Relaxed structures from a DFT study of the intrinsic stacking fault on (111) in a random zinc-blende Zn0.833Mg0.167Se alloy

They can include metastable forms and reference structures, such as a clean host or a free molecule. Learned potentials proposed many of the starting structures, and made any amorphous part.

The alloy (Mg12Se72Zn60), relaxed in r2SCAN:
144
Lattice="12.1204 -6.9977 0 0 13.9954 0 0 -2.3326 19.806" pbc="T T T"
Zn 8.039 -2.351 0.4
Zn 4.03 -2.335 0.427
Mg 12.115 -2.319 0.398
Zn 2.04 1.1 0.399
Zn 6.084 1.121 0.419
Zn 10.095 1.202 0.385
Zn 8.107 4.659 0.446
Zn 12.117 4.674 0.423
Zn 10.062 8.136 0.392
Zn 2.02 8.22 0.398
Zn 6.053 8.19 0.411
Mg 4.073 4.667 0.452
Se 10.109 1.255 2.84
Se 10.032 -5.855 2.851
Se 4.031 -2.351 2.889
Se 8.014 -2.371 2.86
Se 2.09 1.097 2.853
Se 6.066 1.141 2.882
Se 0.077 4.713 2.933
Se 8.07 4.669 2.906
Se 12.115 4.68 2.888
Se 2.035 8.175 2.867
Se 6.037 8.164 2.875
Se 4.065 4.659 3.003
Zn 8.042 -4.683 3.702
Zn 2.026 -1.199 3.71
Zn 6.036 -1.183 3.704
Mg 10.082 -1.136 3.728
Mg 0.018 2.303 3.732
Zn 4.052 2.296 3.714
Zn 8.07 2.332 3.675
Zn 10.083 5.835 3.695
Zn 6.077 5.863 3.728
Zn 0.028 9.346 3.681
Zn 4.038 9.329 3.709
Zn 2.067 5.873 3.756
Se 8.073 2.244 6.13
Se 0.08 9.278 6.143
Se 8.091 -4.627 6.175
Se 1.992 -1.195 6.174
Se 6.053 -1.18 6.168
Se 3.95 2.265 6.169
Se 2.047 5.839 6.21
Se 6.078 5.934 6.177
Se 10.086 5.901 6.152
Se 4.057 9.345 6.174
Se 12.114 -4.665 6.285
Se 10.122 -1.177 6.275
Zn 12.113 -7.007 7.011
Zn 6.067 -3.494 6.996
Zn 4.014 -0.056 6.98
Zn 8.076 -0.049 7.012
Zn 2.01 3.515 7.025
Mg 6.027 3.508 6.978
Mg 10.122 3.487 7.004
Zn 0.034 6.985 7.03
Zn 4.044 7.035 7.012
Zn 8.092 7.063 7.013
Zn 2.043 10.481 6.996
Zn 10.097 -3.501 7.058
Se 4.036 -0.081 9.434
Se 12.045 -7.057 9.461
Se 6.076 -3.496 9.461
Se 10.113 -3.505 9.51
Se 8.139 -0.049 9.467
Se 2.03 3.583 9.481
Se 6.037 3.574 9.524
Se 0.025 7.011 9.487
Se 4.037 7.04 9.475
Se 8.071 7.021 9.483
Se 2.014 10.484 9.463
Se 10.087 3.48 9.565
Zn 10.092 -5.832 10.301
Zn 4.041 -2.38 10.289
Zn 8.094 -2.358 10.314
Zn 12.119 -2.305 10.311
Zn 10.121 1.128 10.307
Mg 1.993 1.163 10.326
Zn 4.03 4.738 10.33
Zn 8.067 4.694 10.312
Zn 2.024 8.177 10.317
Zn 6.048 8.188 10.288
Zn 0.007 11.636 10.316
Mg 6.073 1.158 10.352
Se 5.97 8.221 12.748
Se 10.171 -5.79 12.76
Se 8.077 -2.369 12.785
Se 4.046 -2.335 12.763
Se 10.106 1.061 12.761
Se 8.013 4.639 12.758
Se 0.009 4.67 12.784
Se 4.022 4.699 12.795
Se 1.999 8.183 12.785
Se 0.081 11.702 12.771
Se 2.049 1.192 12.891
Se 6.074 1.155 12.909
Zn 6.043 -3.483 13.621
Zn 10.121 -3.484 13.62
Zn 8.107 -0.061 13.629
Zn 0.017 0.012 13.622
Zn 4.05 -0.039 13.633
Zn 2.021 3.544 13.637
Zn 6.017 3.519 13.634
Mg 10.114 3.472 13.604
Zn 0.014 6.982 13.615
Zn 4.004 7.027 13.613
Mg 8.057 7.035 13.608
Zn 2.051 10.504 13.626
Se 12.006 -7.059 16.075
Se 6.081 -3.509 16.092
Se 10.127 -3.518 16.094
Se 4.056 -0.11 16.072
Se 8.199 -0.073 16.08
Se 2.021 3.597 16.092
Se 6.038 3.59 16.093
Se 0.016 7.032 16.081
Se 4.028 7.057 16.081
Se 2.006 10.499 16.098
Se 10.071 3.49 16.171
Se 8.043 7.003 16.166
Zn 10.056 -5.838 16.933
Zn 4.049 -2.4 16.928
Zn 8.111 -2.374 16.928
Zn 12.11 -2.278 16.899
Mg 1.991 1.146 16.854
Mg 6.114 1.15 16.883
Zn 10.134 1.163 16.943
Zn 12.099 4.638 16.946
Zn 4.031 4.753 16.914
Zn 2.015 8.184 16.926
Zn 6.039 8.178 16.939
Zn 8.064 4.681 16.963
Se 10.024 -5.871 19.386
Se 4.066 -2.363 19.387
Se 8.102 -2.357 19.394
Se 2.038 1.078 19.397
Se 6.148 1.11 19.438
Se 10.112 1.188 19.399
Se 8.044 4.644 19.417
Se 4.031 4.744 19.372
Se 12.108 4.66 19.407
Se 0.003 4.759 19.354
Se 2.012 8.203 19.392
Se 6.028 8.172 19.395

The alloy (Mg12Se72Zn60), relaxed in r2SCAN:
144
Lattice="12.1204 -6.9977 0 0 13.9954 0 2.0201 1.1663 19.8081" pbc="T T T"
Zn 8.039 -2.349 0.395
Mg 12.113 -2.319 0.401
Zn 2.04 1.101 0.404
Zn 6.084 1.122 0.419
Zn 10.1 1.201 0.385
Zn 8.11 4.661 0.444
Zn 12.116 4.676 0.418
Zn 10.059 8.139 0.394
Zn 2.023 8.215 0.398
Zn 6.05 8.19 0.413
Zn 4.031 11.666 0.422
Mg 4.074 4.67 0.452
Se 10.109 1.253 2.84
Se 8.015 -2.374 2.855
Se 12.198 -2.288 2.936
Se 2.091 1.098 2.858
Se 6.066 1.138 2.88
Se 8.069 4.67 2.904
Se 12.113 4.679 2.884
Se 10.031 8.141 2.853
Se 2.035 8.173 2.867
Se 6.035 8.163 2.876
Se 4.03 11.644 2.885
Se 4.061 4.659 3.002
Mg 12.138 -4.697 3.74
Zn 6.038 -1.187 3.701
Mg 10.082 -1.139 3.728
Zn 4.055 2.297 3.715
Zn 8.068 2.332 3.669
Zn 12.148 2.349 3.679
Zn 10.084 5.835 3.692
Zn 6.074 5.86 3.726
Zn 4.037 9.329 3.708
Zn 8.041 9.313 3.705
Zn 2.024 12.794 3.706
Zn 2.066 5.874 3.76
Se 8.068 2.247 6.123
Se 12.2 2.286 6.141
Se 10.088 5.903 6.149
Se 6.061 -1.185 6.164
Se 3.96 2.269 6.171
Se 2.047 5.846 6.214
Se 6.071 5.931 6.174
Se 4.056 9.344 6.174
Se 8.092 9.368 6.18
Se 1.991 12.8 6.169
Se 12.117 -4.666 6.295
Se 10.127 -1.181 6.275
Zn 4.02 -0.06 6.96
Zn 8.084 -0.045 7.003
Zn 12.151 -0.005 7.032
Zn 2.017 3.52 7.018
Mg 6.033 3.513 6.999
Mg 10.115 3.487 6.996
Zn 4.046 7.037 7.022
Zn 12.114 6.985 7.02
Zn 8.087 7.056 7.002
Zn 2.044 10.482 6.996
Zn 6.065 10.497 7
Zn 10.097 -3.502 7.07
Se 4.042 -0.091 9.409
Se 10.109 -3.507 9.526
Se 8.15 -0.038 9.455
Se 12.137 0.027 9.49
Se 2.042 3.591 9.472
Se 12.041 6.926 9.472
Se 4.042 7.039 9.488
Se 8.057 7.001 9.467
Se 2.014 10.482 9.463
Se 6.065 10.489 9.466
Se 10.068 3.476 9.555
Se 6.052 3.583 9.551
Zn 8.074 -2.341 10.295
Zn 12.132 -2.294 10.295
Zn 10.117 1.143 10.333
Mg 2.007 1.164 10.285
Mg 6.072 1.15 10.327
Zn 12.108 4.609 10.307
Zn 10.061 8.141 10.282
Zn 2.025 8.177 10.318
Zn 6.063 8.178 10.305
Zn 4.036 11.62 10.297
Zn 4.036 4.738 10.351
Zn 8.085 4.701 10.363
Se 10.035 8.119 12.734
Se 7.985 -2.28 12.755
Se 12.189 -2.287 12.757
Se 10.098 1.123 12.799
Se 2.095 1.204 12.835
Se 12.134 4.568 12.76
Se 4.061 4.698 12.821
Se 8.093 4.663 12.828
Se 2.029 8.169 12.786
Se 6.049 8.188 12.774
Se 4.016 11.676 12.774
Se 6.063 1.158 12.875
Mg 10.076 -3.477 13.591
Zn 12.144 0.015 13.626
Zn 10.119 3.448 13.6
Zn 2.042 3.527 13.621
Zn 6.069 3.493 13.611
Zn 4.046 7.036 13.613
Zn 8.04 7.006 13.616
Mg 12.125 6.969 13.631
Zn 2.037 10.48 13.615
Zn 6.018 10.515 13.607
Zn 4.059 -0.012 13.672
Zn 8.076 0.003 13.656
Se 4.023 -0.003 16.134
Se 8.108 -0.012 16.118
Se 12.148 -0.016 16.099
Se 6.077 3.413 16.057
Se 10.21 3.433 16.06
Se 1.915 3.451 16.077
Se 4.043 7.093 16.073
Se 8.06 7.086 16.077
Se 2.035 10.531 16.081
Se 6.047 10.552 16.076
Se 10.066 -3.495 16.155
Se 12.087 6.991 16.19
Zn 8.061 -2.327 16.942
Zn 12.076 -2.338 16.931
Zn 6.072 1.118 16.92
Zn 10.136 1.135 16.929
Mg 4.015 4.654 16.867
Mg 8.136 4.655 16.89
Zn 12.147 4.658 16.941
Zn 2.016 8.217 16.896
Zn 6.052 8.246 16.903
Zn 4.036 11.673 16.939
Zn 1.996 1.15 16.951
Zn 10.078 8.183 16.965
Se 12.044 -2.372 19.384
Se 8.048 -2.326 19.397
Se 6.086 1.144 19.385
Se 10.125 1.147 19.396
Se 2.006 1.167 19.413
Se 4.058 4.579 19.406
Se 8.169 4.611 19.442
Se 12.131 4.685 19.398
Se 10.062 8.146 19.419
Se 6.052 8.242 19.364
Se 2.027 8.256 19.353
Se 4.033 11.698 19.401

The alloy (Mg12Se72Zn60), relaxed in r2SCAN:
144
Lattice="12.1204 -6.9977 0 0 13.9954 0 -2.0201 1.1663 19.8094" pbc="T T T"
Zn 8.041 -2.35 0.396
Zn 2.038 1.102 0.402
Zn 6.082 1.121 0.419
Zn 10.099 1.202 0.383
Mg -0.008 4.678 0.397
Zn 8.107 4.66 0.443
Zn 10.058 8.135 0.394
Zn 2.026 8.219 0.398
Zn 6.05 8.186 0.415
Zn -0.003 11.673 0.417
Zn 4.031 11.666 0.422
Mg 4.068 4.671 0.453
Se 10.111 1.253 2.838
Se 8.018 -2.373 2.857
Se 2.091 1.097 2.854
Se 6.066 1.139 2.881
Se 0.077 4.71 2.932
Se 8.07 4.669 2.903
Se 10.031 8.14 2.852
Se 2.04 8.173 2.867
Se 6.036 8.163 2.878
Se 4.034 11.645 2.885
Se -0.005 11.675 2.883
Se 4.063 4.661 3.004
Zn 6.04 -1.186 3.702
Mg 10.084 -1.138 3.729
Mg 0.019 2.301 3.734
Zn 4.053 2.299 3.713
Zn 8.07 2.331 3.669
Zn 10.085 5.834 3.688
Zn 6.077 5.861 3.73
Zn 0.03 9.344 3.678
Zn 4.039 9.331 3.714
Zn 8.042 9.313 3.707
Zn 2.027 12.794 3.704
Zn 2.064 5.873 3.76
Se 8.069 2.248 6.123
Se 10.086 5.902 6.144
Se 0.081 9.275 6.14
Se 8.089 -4.626 6.182
Se 6.06 -1.182 6.166
Se 3.952 2.273 6.168
Se 2.041 5.842 6.214
Se 6.076 5.936 6.178
Se 4.056 9.349 6.182
Se 1.991 12.799 6.166
Se 10.124 -1.179 6.276
Se -0.003 2.331 6.288
Zn 6.066 -3.492 7.011
Zn 4.018 -0.053 6.957
Zn 8.082 -0.042 7.007
Zn 2.011 3.519 7.031
Mg 6.028 3.513 6.985
Mg 10.122 3.486 6.988
Zn 0.028 6.987 7.042
Zn 4.04 7.035 7.011
Zn 8.095 7.06 7.011
Zn 2.037 10.483 6.998
Zn -0.008 13.981 7.008
Zn 10.099 -3.503 7.06
Se 4.041 -0.076 9.405
Se 6.073 -3.494 9.48
Se 10.12 -3.51 9.513
Se 8.151 -0.034 9.46
Se 10.089 3.478 9.545
Se 2.034 3.587 9.489
Se 6.047 3.579 9.534
Se 0.014 7.014 9.503
Se 4.031 7.032 9.473
Se 8.081 7.008 9.48
Se 1.999 10.487 9.466
Se -0.077 13.924 9.457
Zn 8.108 -2.339 10.298
Mg 1.996 1.154 10.295
Mg 6.073 1.154 10.335
Zn 10.119 1.151 10.334
Zn 0 4.694 10.325
Zn 4.038 4.734 10.348
Zn 8.089 4.682 10.324
Zn 2.023 8.179 10.314
Zn 6.054 8.167 10.27
Zn 10.097 8.156 10.301
Zn -0.014 11.63 10.334
Zn 4.02 11.633 10.277
Se 3.947 -2.279 12.743
Se 5.996 8.127 12.723
Se 10.175 -5.799 12.761
Se 8.145 -2.29 12.759
Se 10.106 1.16 12.8
Se 8.087 4.579 12.776
Se 0.025 4.688 12.803
Se 4.048 4.665 12.818
Se 2.007 8.187 12.78
Se -0.019 11.676 12.799
Se 6.056 1.127 12.887
Se 2.028 1.161 12.852
Mg 6.033 -3.477 13.594
Zn 10.124 -3.486 13.591
Zn 0.015 0.003 13.649
Zn 2.029 3.49 13.607
Zn 6.071 3.468 13.625
Zn 10.113 3.48 13.617
Zn 0.006 7.023 13.612
Zn 4.003 7.008 13.607
Mg 8.089 6.984 13.619
Zn 1.988 10.514 13.612
Zn 4.021 -0.004 13.675
Zn 8.108 0.003 13.658
Se 9.995 -3.556 16.053
Se 4.058 -0.018 16.133
Se 8.112 -0.021 16.123
Se 2.038 3.411 16.053
Se 6.167 3.441 16.081
Se 10.113 3.53 16.085
Se 0.005 7.087 16.073
Se 4.023 7.085 16.071
Se 2.008 10.55 16.081
Se -0.022 13.997 16.116
Se 8.051 6.995 16.18
Se 6.024 10.5 16.157
Zn 8.041 -2.349 16.931
Zn 2.022 1.117 16.921
Zn 6.092 1.134 16.931
Zn 10.103 1.218 16.903
Mg -0.029 4.646 16.859
Mg 4.088 4.66 16.897
Zn 8.109 4.664 16.944
Zn 10.077 8.148 16.95
Zn 2.014 8.242 16.902
Zn -0.005 11.677 16.931
Zn 6.039 8.182 16.962
Zn 4.02 11.663 16.952
Se 8.004 -2.377 19.385
Se 2.042 1.144 19.385
Se 6.083 1.146 19.399
Se 10.109 1.26 19.358
Se 0.015 4.578 19.4
Se 4.123 4.611 19.448
Se 8.091 4.688 19.4
Se 6.02 8.143 19.417
Se 2.012 8.24 19.364
Se 10.085 8.164 19.411
Se -0.006 11.701 19.396
Se 4.008 11.667 19.405

The alloy (Mg12Se72Zn60), relaxed in r2SCAN:
144
Lattice="12.1204 -6.9977 0 0 13.9954 0 2.0201 1.1663 19.8067" pbc="T T T"
Zn 8.045 -2.343 0.405
Mg 12.105 -2.318 0.372
Zn 2.036 1.088 0.395
Zn 6.084 1.115 0.428
Zn 10.1 1.208 0.385
Zn 8.112 4.664 0.441
Zn 12.122 4.673 0.425
Zn 10.067 8.14 0.4
Zn 2.021 8.22 0.411
Zn 6.057 8.193 0.407
Zn 4.038 11.662 0.424
Mg 4.066 4.667 0.454
Se 2.092 1.094 2.849
Se 10.11 1.259 2.839
Se 8.02 -2.371 2.862
Se 12.198 -2.285 2.914
Se 6.067 1.138 2.888
Se 8.071 4.673 2.902
Se 12.116 4.679 2.888
Se 10.037 8.144 2.855
Se 2.035 8.174 2.877
Se 6.039 8.163 2.871
Se 4.037 11.643 2.887
Se 4.062 4.659 3.007
Mg 12.145 -4.69 3.729
Zn 6.041 -1.187 3.708
Mg 10.089 -1.135 3.722
Zn 4.052 2.296 3.715
Zn 8.07 2.336 3.671
Zn 12.148 2.35 3.687
Zn 10.084 5.836 3.691
Zn 6.076 5.862 3.727
Zn 4.042 9.328 3.71
Zn 8.043 9.311 3.704
Zn 2.03 12.794 3.705
Zn 2.061 5.87 3.758
Se 8.069 2.253 6.125
Se 10.085 5.902 6.147
Se 6.059 -1.183 6.171
Se 3.95 2.266 6.172
Se 12.198 2.282 6.15
Se 2.04 5.84 6.214
Se 6.075 5.935 6.176
Se 4.06 9.341 6.176
Se 8.089 9.365 6.177
Se 1.993 12.796 6.167
Se 12.115 -4.666 6.283
Se 10.126 -1.175 6.268
Zn 4.015 -0.06 6.968
Zn 8.084 -0.04 7.001
Zn 12.15 -0.01 7.042
Zn 2.008 3.516 7.028
Mg 6.025 3.514 6.985
Mg 10.117 3.49 7.005
Zn 4.041 7.03 7.015
Zn 12.114 6.984 7.003
Zn 8.092 7.057 7.015
Zn 2.047 10.478 6.993
Zn 6.068 10.498 7.005
Zn 10.096 -3.498 7.051
Se 4.034 -0.09 9.42
Se 10.106 -3.498 9.502
Se 8.152 -0.024 9.453
Se 12.134 0.018 9.503
Se 2.023 3.583 9.486
Se 6.038 3.585 9.535
Se 12.046 6.924 9.452
Se 4.034 7.026 9.479
Se 8.075 7.009 9.485
Se 2.027 10.477 9.459
Se 6.079 10.491 9.472
Se 10.081 3.492 9.567
Zn 8.091 -2.328 10.288
Zn 12.11 -2.306 10.313
Mg 1.992 1.156 10.298
Mg 6.068 1.158 10.314
Zn 10.122 1.157 10.329
Zn 12.135 4.62 10.304
Zn 4.022 4.727 10.349
Zn 8.069 4.693 10.344
Zn 2.025 8.172 10.313
Zn 6.052 8.168 10.281
Zn 10.095 8.165 10.272
Zn 4.046 11.615 10.293
Se 8.073 -2.236 12.745
Se 5.991 8.138 12.737
Se 10.17 8.211 12.72
Se 12.106 -2.321 12.781
Se 10.107 1.178 12.789
Se 8.011 4.631 12.799
Se 12.225 4.612 12.754
Se 3.991 4.652 12.816
Se 2.015 8.158 12.776
Se 4.06 11.654 12.765
Se 2.023 1.152 12.854
Se 6.038 1.159 12.859
Zn 12.144 -4.641 13.627
Zn 6.048 -1.165 13.628
Zn 10.1 -1.141 13.606
Zn 4.028 2.317 13.646
Zn 8.071 2.298 13.619
Zn 12.134 2.316 13.61
Zn 1.982 5.847 13.61
Zn 6.007 5.835 13.586
Mg 10.143 5.822 13.587
Zn 4.017 9.332 13.594
Mg 8.072 9.357 13.599
Zn 2.064 12.809 13.63
Se 6.067 5.93 16.044
Se 12.133 -4.652 16.097
Se 6.056 -1.215 16.092
Se 10.072 -1.171 16.076
Se 4.045 2.236 16.093
Se 8.081 2.244 16.076
Se 12.091 2.358 16.081
Se 1.913 5.897 16.073
Se 10.199 5.893 16.13
Se 4.028 9.35 16.065
Se 2.04 12.812 16.096
Se 8.102 9.343 16.157
Zn 8.077 -2.328 16.938
Zn 12.067 -2.33 16.907
Zn 2.008 1.136 16.924
Zn 6.069 1.097 16.913
Zn 10.11 1.14 16.922
Mg 4.01 4.666 16.866
Mg 8.114 4.663 16.91
Zn 12.157 4.672 16.936
Zn 1.996 8.224 16.888
Zn 6.049 8.23 16.919
Zn 4.039 11.656 16.933
Zn 10.129 8.197 16.961
Se 2.027 8.267 19.348
Se 12.032 -2.377 19.368
Se 8.06 -2.32 19.397
Se 6.088 1.137 19.381
Se 10.126 1.149 19.394
Se 2 1.157 19.396
Se 4.056 4.57 19.406
Se 12.137 4.693 19.397
Se 6.048 8.242 19.38
Se 10.075 8.15 19.417
Se 4.038 11.699 19.401
Se 8.165 4.606 19.46

The alloy (Mg12Se72Zn60), relaxed in r2SCAN:
144
Lattice="12.1204 -6.9977 0 0 13.9954 0 -2.0201 1.1663 19.8082" pbc="T T T"
Zn 8.037 -2.344 0.404
Zn 2.042 1.094 0.411
Zn 6.08 1.118 0.422
Zn 10.098 1.209 0.383
Mg -0.008 4.681 0.378
Mg 4.068 4.67 0.442
Zn 8.103 4.669 0.447
Zn 10.055 8.138 0.393
Zn 2.028 8.214 0.41
Zn 6.057 8.189 0.404
Zn -0.002 11.665 0.426
Zn 4.044 11.658 0.424
Se 10.11 1.257 2.837
Se 8.015 -2.371 2.861
Se 2.092 1.097 2.861
Se 6.064 1.141 2.884
Se 0.077 4.711 2.919
Se 8.067 4.673 2.904
Se 10.028 8.14 2.85
Se 2.037 8.17 2.875
Se 6.038 8.163 2.867
Se 4.038 11.643 2.886
Se -0.006 11.672 2.89
Se 4.06 4.659 2.998
Zn 6.039 -1.183 3.709
Mg 10.086 -1.136 3.722
Mg 0.016 2.305 3.729
Zn 4.052 2.3 3.718
Zn 8.07 2.334 3.667
Zn 10.083 5.834 3.69
Zn 6.071 5.863 3.724
Zn 0.029 9.343 3.687
Zn 4.042 9.328 3.708
Zn 8.04 9.313 3.704
Zn 2.029 12.791 3.704
Zn 2.062 5.867 3.761
Se 8.072 2.251 6.122
Se 10.086 5.902 6.145
Se 0.082 9.276 6.15
Se 8.091 -4.627 6.177
Se 6.061 -1.182 6.172
Se 3.95 2.268 6.175
Se 2.04 5.839 6.217
Se 6.075 5.935 6.172
Se 4.062 9.342 6.174
Se 1.995 12.797 6.166
Se 10.126 -1.176 6.27
Se -0.007 2.332 6.284
Zn 6.069 -3.497 7.005
Zn 4.018 -0.059 6.969
Zn 8.085 -0.039 7.004
Zn 2.006 3.517 7.032
Mg 6.028 3.513 6.978
Mg 10.122 3.489 6.998
Zn 0.029 6.985 7.048
Zn 4.042 7.031 7.013
Zn 8.091 7.059 7.007
Zn 2.049 10.479 6.993
Zn -0.005 13.981 7.002
Zn 10.098 -3.498 7.058
Se 4.039 -0.09 9.421
Se 6.077 -3.506 9.472
Se 10.106 -3.5 9.51
Se 8.152 -0.025 9.457
Se 2.019 3.586 9.491
Se 6.039 3.582 9.525
Se 0.009 7.014 9.511
Se 4.033 7.027 9.476
Se 8.07 7.01 9.475
Se 2.024 10.481 9.458
Se -0.075 13.924 9.45
Se 10.083 3.491 9.558
Zn 8.088 -2.331 10.29
Mg 1.995 1.155 10.291
Mg 6.07 1.16 10.321
Zn 10.117 1.162 10.334
Zn -0.013 4.692 10.331
Zn 4.027 4.726 10.34
Zn 8.071 4.693 10.325
Zn 2.024 8.176 10.304
Zn 6.051 8.166 10.283
Zn 10.089 8.159 10.27
Zn 0.01 11.621 10.304
Zn 4.045 11.615 10.295
Se 10.162 -5.8 12.719
Se 8.068 -2.24 12.748
Se 5.994 8.132 12.74
Se 4.064 -2.343 12.767
Se 2.039 1.147 12.845
Se 10.099 1.192 12.797
Se 8.019 4.638 12.774
Se -0.013 4.677 12.806
Se 4.01 4.652 12.806
Se 2.019 8.166 12.765
Se 0.096 11.618 12.755
Se 6.049 1.168 12.868
Mg 8.072 -4.643 13.606
Zn 2.063 -1.191 13.625
Zn 6.048 -1.158 13.63
Zn 10.082 -1.127 13.607
Zn 0.026 2.328 13.606
Zn 4.034 2.323 13.649
Zn 8.069 2.332 13.634
Zn 6.029 5.826 13.587
Mg 10.13 5.812 13.615
Zn 2.01 5.856 13.59
Zn 0.019 9.319 13.602
Zn 4.023 9.328 13.597
Se 2.024 5.929 16.044
Se 6.151 5.892 16.046
Se 6.036 -1.18 16.093
Se 9.994 -1.103 16.072
Se -0.001 2.227 16.065
Se 4.033 2.251 16.098
Se 8.052 2.363 16.101
Se 4.058 9.341 16.07
Se -0.011 9.352 16.071
Se 2.021 12.78 16.091
Se 8.099 -4.659 16.166
Se 10.12 5.823 16.171
Zn 8.032 -2.328 16.932
Zn 2.021 1.098 16.914
Zn 6.066 1.139 16.925
Zn 10.079 1.225 16.894
Mg -0.029 4.655 16.858
Mg 4.08 4.675 16.899
Zn 8.095 4.683 16.94
Zn 2.02 8.235 16.895
Zn 6.066 8.184 16.93
Zn 4.036 11.65 16.921
Zn 10.101 8.143 16.972
Zn 0.009 11.653 16.952
Se 7.994 -2.371 19.388
Se 2.044 1.135 19.384
Se 6.083 1.148 19.398
Se 10.109 1.27 19.354
Se 0.017 4.567 19.4
Se 8.082 4.698 19.4
Se 6.024 8.144 19.394
Se 2.014 8.244 19.361
Se 10.086 8.159 19.431
Se 0.002 11.695 19.415
Se 4.019 11.666 19.384
Se 4.127 4.609 19.451

The alloy (Mg12Se72Zn60), relaxed in r2SCAN:
144
Lattice="12.1204 -6.9977 0 0 13.9954 0 0 -2.3326 19.8054" pbc="T T T"
Zn 4.035 -2.336 0.426
Zn 8.034 -2.343 0.408
Mg 12.118 -2.315 0.383
Zn 2.04 1.089 0.404
Zn 6.08 1.122 0.431
Zn 10.1 1.218 0.386
Mg 4.07 4.665 0.433
Zn 8.109 4.664 0.437
Zn 10.06 8.129 0.394
Zn 2.023 8.226 0.407
Zn 6.056 8.19 0.414
Zn -0.001 11.666 0.426
Se 10.111 1.26 2.839
Se 10.031 -5.859 2.851
Se 4.034 -2.352 2.887
Se 8.012 -2.37 2.866
Se 2.091 1.094 2.856
Se 6.062 1.14 2.89
Se 0.078 4.712 2.923
Se 8.07 4.67 2.897
Se 12.116 4.675 2.889
Se 2.037 8.174 2.873
Se 6.039 8.162 2.874
Se 4.062 4.657 2.992
Zn 8.043 -4.684 3.704
Zn 2.028 -1.202 3.709
Zn 6.035 -1.184 3.714
Mg 10.085 -1.135 3.721
Mg 0.018 2.304 3.728
Zn 4.049 2.3 3.718
Zn 8.069 2.335 3.668
Zn 10.084 5.832 3.692
Zn 6.074 5.857 3.721
Zn 0.029 9.345 3.688
Zn 4.041 9.328 3.709
Zn 2.066 5.869 3.756
Se 8.071 2.252 6.122
Se 10.087 5.903 6.147
Se 0.08 9.28 6.149
Se 8.091 -4.627 6.176
Se 1.995 -1.197 6.171
Se 6.056 -1.18 6.178
Se 3.949 2.268 6.174
Se 2.043 5.839 6.212
Se 6.076 5.933 6.17
Se 4.061 9.345 6.174
Se 12.114 -4.666 6.283
Se 10.123 -1.174 6.269
Zn 12.116 -7.01 7.009
Zn 6.07 -3.497 7.006
Zn 4.015 -0.055 6.981
Zn 8.082 -0.038 7.005
Zn 2.006 3.515 7.03
Mg 6.027 3.512 6.981
Mg 10.119 3.49 6.999
Zn 0.03 6.987 7.037
Zn 4.043 7.033 7.006
Zn 8.091 7.06 7.006
Zn 2.047 10.479 6.994
Zn 10.098 -3.497 7.054
Se 4.034 -0.087 9.436
Se 12.051 -7.07 9.459
Se 6.082 -3.509 9.473
Se 10.111 -3.503 9.505
Se 8.148 -0.024 9.457
Se 2.022 3.577 9.489
Se 6.039 3.575 9.529
Se 0.013 7.015 9.498
Se 4.035 7.031 9.468
Se 8.073 7.012 9.475
Se 2.022 10.477 9.459
Se 10.077 3.489 9.559
Zn 10.093 -5.837 10.274
Zn 4.046 -2.386 10.286
Zn 8.096 -2.332 10.284
Zn 12.113 -2.303 10.314
Mg 1.992 1.156 10.329
Mg 6.069 1.157 10.342
Zn 10.121 1.156 10.324
Zn 4.026 4.732 10.324
Zn 8.066 4.698 10.326
Zn 2.025 8.17 10.306
Zn 6.053 8.163 10.286
Zn 0.006 11.616 10.303
Se 10.165 -5.798 12.724
Se 8.085 -2.239 12.741
Se 5.995 8.125 12.744
Se 4.065 -2.356 12.756
Se 12.114 -2.307 12.783
Se 10.109 1.182 12.785
Se 4.003 4.673 12.783
Se 8.009 4.651 12.775
Se 2.018 8.154 12.768
Se 0.086 11.607 12.753
Se 2.026 1.156 12.895
Se 6.047 1.166 12.896
Mg 8.07 -4.641 13.599
Zn 2.062 -1.217 13.614
Zn 6.053 -1.185 13.619
Zn 10.102 -1.133 13.611
Zn 8.094 2.34 13.609
Zn 0 2.373 13.622
Zn 4.035 2.37 13.644
Zn 2.006 5.845 13.607
Zn 6.011 5.821 13.607
Mg 10.127 5.812 13.617
Zn 0.021 9.308 13.606
Zn 4.02 9.317 13.596
Se 12.01 -4.596 16.084
Se 2.032 -1.287 16.068
Se 6.055 -1.272 16.074
Se 10.063 -1.139 16.082
Se 4.048 2.442 16.088
Se 8.181 2.399 16.062
Se 6.076 5.848 16.079
Se 2.002 5.857 16.073
Se 0.015 9.317 16.078
Se 4.036 9.282 16.068
Se 8.057 -4.674 16.156
Se 10.125 5.843 16.175
Mg 1.987 1.15 16.849
Zn 4.048 -2.414 16.918
Zn 8.086 -2.352 16.947
Zn 12.091 -2.265 16.896
Mg 6.109 1.158 16.881
Zn 10.129 1.183 16.914
Zn 8.089 4.693 16.937
Zn 4.036 4.754 16.914
Zn 2.016 8.167 16.92
Zn 6.043 8.155 16.932
Zn 0.003 11.62 16.945
Zn 10.061 -5.826 16.958
Se 10.018 -5.873 19.408
Se 4.069 -2.364 19.384
Se 8.104 -2.344 19.412
Se 2.034 1.064 19.394
Se 6.151 1.106 19.437
Se 10.113 1.201 19.379
Se 8.042 4.647 19.398
Se 12.107 4.651 19.41
Se 0.006 4.771 19.354
Se 4.03 4.75 19.374
Se 2.016 8.204 19.391
Se 6.032 8.168 19.393
